Relaxed structures: Fdd2 Au2O3(010) on R-3m YOF(0001)

3 cells of Au2O3(010) on 5 of YOF(0001), with [001] along [1-210]; the film is strained by +3.7% and −1.6% in the plane and −0.4% along its normal. The learned potential PET-MAD placed the film on the substrate, for up to three pairs of terminations. DFT then relaxed up to 6 Å on each side of the interface, with the rest of the substrate held and the rest of the film rigid, and the same atoms of each slab alone.

The interface (42 Au, 30 F, 93 O and 30 Y atoms), relaxed in r2SCAN+rVV10:
195
Lattice="3.786 0 0 -1.893 16.394 0 0 0 53.76" pbc="T T F"
F 1.896 1.097 6.762
F 0.002 4.375 6.762
F 1.896 7.654 6.762
F 0.003 10.933 6.762
F 1.896 14.212 6.762
Y 0 2.186 7.825
Y 1.893 5.464 7.825
Y 0 8.743 7.825
Y 1.893 12.022 7.825
Y 0 15.301 7.825
O 0.002 0 8.396
O 1.894 3.279 8.396
O 0.002 6.558 8.396
O 1.895 9.836 8.396
O 0.001 13.115 8.396
O 0.001 2.186 10.081
O 1.894 5.465 10.081
O 0 8.744 10.081
O 1.894 12.023 10.081
O 0.001 15.302 10.081
Y 3.785 0 10.643
Y 1.892 3.279 10.643
Y -0.001 6.558 10.643
Y 1.892 9.837 10.643
Y -0.001 13.116 10.643
F 1.893 1.093 11.703
F 0 4.372 11.703
F 1.893 7.651 11.703
F 0 10.929 11.703
F 1.893 14.208 11.703
F 0 0 13.059
F 1.893 3.279 13.059
F 0 6.558 13.059
F 1.893 9.836 13.059
F 0 13.115 13.059
Y 1.893 1.093 14.105
Y 0 4.372 14.105
Y 1.893 7.651 14.105
Y 0 10.929 14.105
Y 1.893 14.208 14.105
O 0 2.186 14.661
O 1.893 5.465 14.661
O 0 8.743 14.661
O 1.893 12.022 14.661
O 0 15.301 14.661
O 1.893 1.093 16.378
O 0 4.372 16.378
O 1.893 7.651 16.378
O 0 10.929 16.378
O 1.893 14.208 16.378
Y 0 2.186 16.934
Y 1.893 5.465 16.934
Y 0 8.743 16.934
Y 1.893 12.022 16.934
Y 0 15.301 16.934
F 0 0 17.98
F 1.893 3.279 17.98
F 0 6.558 17.98
F 1.893 9.836 17.98
F 0 13.115 17.98
F -0.025 8.747 19.324
F 1.857 12.034 19.33
F -0.006 15.355 19.334
F 0.023 2.162 19.415
F 1.916 5.407 19.357
Y -0.008 6.53 20.346
Y -0.027 13.124 20.305
Y 0.018 0.036 20.442
Y 1.823 9.829 20.389
Y 1.954 3.249 20.519
O 1.874 7.637 20.875
O -0.081 10.926 20.94
O 1.872 14.27 20.885
O 0.069 4.353 21.032
O 1.915 1.036 21.111
O -0.028 13.134 22.469
O -0.036 6.619 22.561
O 1.768 9.789 22.657
O 2.037 3.201 22.779
O -1.844 16.383 22.963
Y 1.831 7.622 23.11
Y 1.917 14.108 23.095
Y -0.128 10.981 23.217
Y 0.037 4.494 23.332
Y 1.933 1.109 23.473
F 1.768 12.076 23.927
F 1.921 5.555 24.016
F -0.201 8.573 24.329
F 0.503 2.547 24.746
F 0.308 14.185 24.66
O 1.989 0.028 25.683
O 0.006 5.062 25.752
O -1.197 10.757 25.757
Au 1.35 3.734 26.34
Au -0.049 9.246 26.276
Au 1.268 14.895 26.291
O 0.992 7.596 26.643
O -1.214 13.431 26.631
O 2.661 2.359 26.824
Au -0.326 6.266 27.283
Au 1.768 11.79 27.296
Au 1.502 0.913 27.368
O 2.062 4.81 27.868
O 0.451 10.216 27.879
O -1.709 15.758 27.868
O -0.594 7.498 28.909
O 1.203 12.963 28.891
O 1.164 2.068 28.989
Au 2.572 3.553 29.406
Au 0.789 8.989 29.405
Au -1.214 14.466 29.383
O 0.012 4.977 29.962
O 1.948 10.459 29.998
O -0.018 15.908 29.97
Au 2.634 6.437 30.545
Au 0.722 11.894 30.54
Au 0.702 0.964 30.574
O 3.133 2.474 31.009
O 1.24 7.938 31.009
O -0.653 13.403 31.009
O 2.184 5.207 32.123
O 0.292 10.671 32.123
O -1.601 16.136 32.123
Au -0.219 3.69 32.576
Au 1.675 9.155 32.576
Au -0.218 14.62 32.576
O 0.979 2.246 33.166
O 2.872 7.71 33.166
O 0.979 13.175 33.166
Au 3.568 0.798 33.756
Au 1.675 6.263 33.756
Au -0.218 11.727 33.756
O 0.294 4.743 34.209
O 2.188 10.208 34.209
O 0.294 15.672 34.209
O 3.135 2.01 35.326
O 1.242 7.474 35.326
O -0.651 12.939 35.326
Au 0.727 3.527 35.779
Au 2.62 8.991 35.779
Au 0.727 14.456 35.779
O 1.927 4.969 36.374
O 0.033 10.433 36.374
O 1.927 15.898 36.374
Au 2.619 0.953 36.957
Au 0.727 6.418 36.957
Au -1.166 11.882 36.957
O 1.24 2.474 37.412
O -0.653 7.938 37.412
O 1.24 13.403 37.412
O 0.291 5.207 38.527
O 2.184 10.671 38.527
O 0.291 16.136 38.527
Au 1.675 3.69 38.98
Au -0.218 9.155 38.98
Au 1.675 14.62 38.98
O 2.872 2.246 39.569
O 0.979 7.71 39.569
O -0.914 13.175 39.569
Au 1.675 0.798 40.16
Au -0.218 6.263 40.16
Au 1.675 11.727 40.16
O 2.188 4.743 40.613
O 0.295 10.208 40.613
O -1.599 15.672 40.613
O 1.242 2.01 41.73
O -0.651 7.474 41.73
O 1.242 12.939 41.73
Au 2.614 3.515 42.189
Au 0.721 8.979 42.189
Au -1.172 14.444 42.189
O 0.014 4.971 42.765
O 1.907 10.435 42.765
O 0.014 15.9 42.765
Au 0.696 0.947 43.344
Au 2.589 6.412 43.344
Au 0.696 11.876 43.344
O 3.103 2.441 43.822
O 1.21 7.906 43.822
O -0.683 13.371 43.822
O 2.063 5.171 44.839
O 0.17 10.636 44.839
O -1.723 16.101 44.839
Au -0.384 3.704 45.445
Au 1.509 9.168 45.445
Au -0.384 14.633 45.445
O 0.707 2.233 46.201
O 2.6 7.698 46.201
O 0.707 13.162 46.201
Au 3.175 0.79 46.417
Au 1.282 6.255 46.417
Au -0.611 11.72 46.417
O -0.038 4.912 46.94
O 1.855 10.377 46.94
O -0.038 15.842 46.94

The strained slab of Fdd2 Au2O3(010) alone (42 Au and 63 O atoms), relaxed in r2SCAN+rVV10:
105
Lattice="3.786 0 0 -1.893 16.394 0 0 0 34.56" pbc="T T F"
O -0.042 5.052 6.717
O 1.851 10.517 6.717
O -0.042 15.981 6.717
Au 1.271 3.693 7.237
Au -0.622 9.158 7.237
Au 1.271 14.622 7.237
O 2.571 2.239 7.514
O 0.678 7.704 7.513
O -1.215 13.168 7.514
Au 1.469 0.763 8.214
Au -0.424 6.228 8.214
Au 1.469 11.693 8.214
O 2.027 4.788 8.827
O 0.134 10.253 8.827
O -1.759 15.718 8.827
O 1.173 2.025 9.833
O -0.72 7.489 9.833
O 1.173 12.954 9.833
Au 2.536 3.525 10.314
Au 0.643 8.99 10.314
Au -1.25 14.454 10.314
O -0.047 4.962 10.898
O 1.846 10.427 10.898
O -0.047 15.892 10.898
Au 0.67 0.96 11.463
Au 2.563 6.425 11.463
Au 0.671 11.889 11.463
O 3.087 2.465 11.919
O 1.194 7.93 11.919
O -0.699 13.395 11.919
O 2.139 5.198 13.034
O 0.246 10.663 13.034
O -1.647 16.128 13.034
Au -0.264 3.682 13.487
Au 1.629 9.147 13.487
Au -0.264 14.611 13.487
O 0.933 2.237 14.076
O 2.826 7.702 14.076
O 0.933 13.167 14.076
Au 3.522 0.79 14.666
Au 1.629 6.255 14.666
Au -0.264 11.719 14.666
O 0.249 4.735 15.12
O 2.142 10.2 15.12
O 0.249 15.664 15.12
O 3.089 2.001 16.236
O 1.196 7.466 16.236
O -0.697 12.931 16.236
Au 0.681 3.518 16.69
Au 2.574 8.983 16.69
Au 0.681 14.448 16.69
O 1.881 4.96 17.284
O -0.012 10.425 17.284
O 1.881 15.89 17.284
Au 2.574 0.945 17.867
Au 0.681 6.409 17.867
Au -1.212 11.874 17.867
O 1.195 2.465 18.323
O -0.699 7.93 18.323
O 1.195 13.395 18.323
O 0.246 5.198 19.438
O 2.139 10.663 19.438
O 0.246 16.128 19.438
Au 1.629 3.682 19.891
Au -0.264 9.147 19.891
Au 1.629 14.611 19.891
O 2.826 2.237 20.48
O 0.933 7.702 20.48
O -0.96 13.167 20.48
Au 1.629 0.79 21.07
Au -0.264 6.255 21.07
Au 1.629 11.719 21.07
O 2.142 4.735 21.524
O 0.249 10.2 21.524
O -1.644 15.664 21.524
O 1.196 2.001 22.64
O -0.697 7.466 22.64
O 1.196 12.931 22.64
Au 2.568 3.506 23.1
Au 0.675 8.971 23.1
Au -1.218 14.436 23.1
O -0.032 4.962 23.675
O 1.861 10.427 23.675
O -0.032 15.892 23.675
Au 0.65 0.939 24.254
Au 2.543 6.403 24.254
Au 0.65 11.868 24.254
O 3.057 2.433 24.733
O 1.164 7.898 24.733
O -0.729 13.363 24.733
O 2.017 5.163 25.749
O 0.124 10.628 25.749
O -1.769 16.092 25.749
Au 3.356 3.695 26.355
Au 1.463 9.16 26.355
Au -0.43 14.625 26.355
O 0.661 2.225 27.112
O 2.554 7.69 27.112
O 0.661 13.154 27.112
Au 3.129 0.782 27.327
Au 1.236 6.247 27.327
Au -0.657 11.711 27.327
O -0.084 4.904 27.851
O 1.809 10.369 27.851
O -0.084 15.833 27.851
